Relaxed crystal structures

SrNb3O6 (P6322), no spin, relaxed in r2SCAN:
{"group": "P6_322", "cell": {"a": 5.094, "c": 12.719}, "sites": [["Sr", "2c", "1/3", "2/3", 0.25], ["Nb", "2a", 0, 0, 0], ["Nb", "4f", "1/3", "2/3", 0.9945], ["O", "12i", 0.3299, -0.0106, 0.0979]]}

Nb2O3 (R-3), relaxed in r2SCAN:
{"group": "R-3", "cell": {"a": 8.071, "c": 14.522}, "sites": [["Nb", "18f", 0.2087, 0.1883, 0.0774], ["Nb", "6c", 0, 0, 0.2782], ["O", "18f", 0.4265, 0.1745, -0.003], ["O", "18f", 0.0228, 0.202, 0.1757]]}

Nb6O13 (C2/m), relaxed in r2SCAN:
{"group": "C2/m", "cell": {"a": 13.043, "b": 3.855, "c": 10.605, "beta": 103.15}, "sites": [["Nb", "4i", 0.3593, 0, 0.0264], ["Nb", "4i", 0.4211, 0, 0.4012], ["Nb", "4i", 0.7106, 0, 0.3552], ["O", "4i", 0.1844, 0, -0.0048], ["O", "4i", 0.8762, 0, 0.3984], ["O", "4i", 0.2458, 0, 0.4047], ["O", "2b", 0.5, 0, 0], ["O", "4i", 0.3933, 0, 0.2016], ["O", "4i", 0.6811, 0, 0.1847], ["O", "4i", 0.5752, 0, 0.3958]]}

NbO2 (P42/mnm), relaxed in r2SCAN:
{"group": "P4_2/mnm", "cell": {"a": 4.922, "c": 8.794}, "sites": [["Nb", "2a", 0, 0, 0], ["Nb", "4e", 0, 0, 0.3462], ["O", "4f", 0.2824, 0.2824, 0], ["O", "8j", 0.2953, 0.2953, 0.3351]]}

Nb2O3 (R-3c), relaxed in PBEsol:
{"group": "R-3c", "cell": {"a": 4.944, "c": 16.143}, "sites": [["Nb", "12c", 0, 0, 0.3378], ["O", "18e", 0.326, 0, 0.25]]}

NbO (Pm-3m), relaxed in PBEsol:
{"group": "Pm-3m", "cell": {"a": 4.191}, "sites": [["Nb", "3c", 0, 0.5, 0.5], ["O", "3d", 0.5, 0, 0]]}
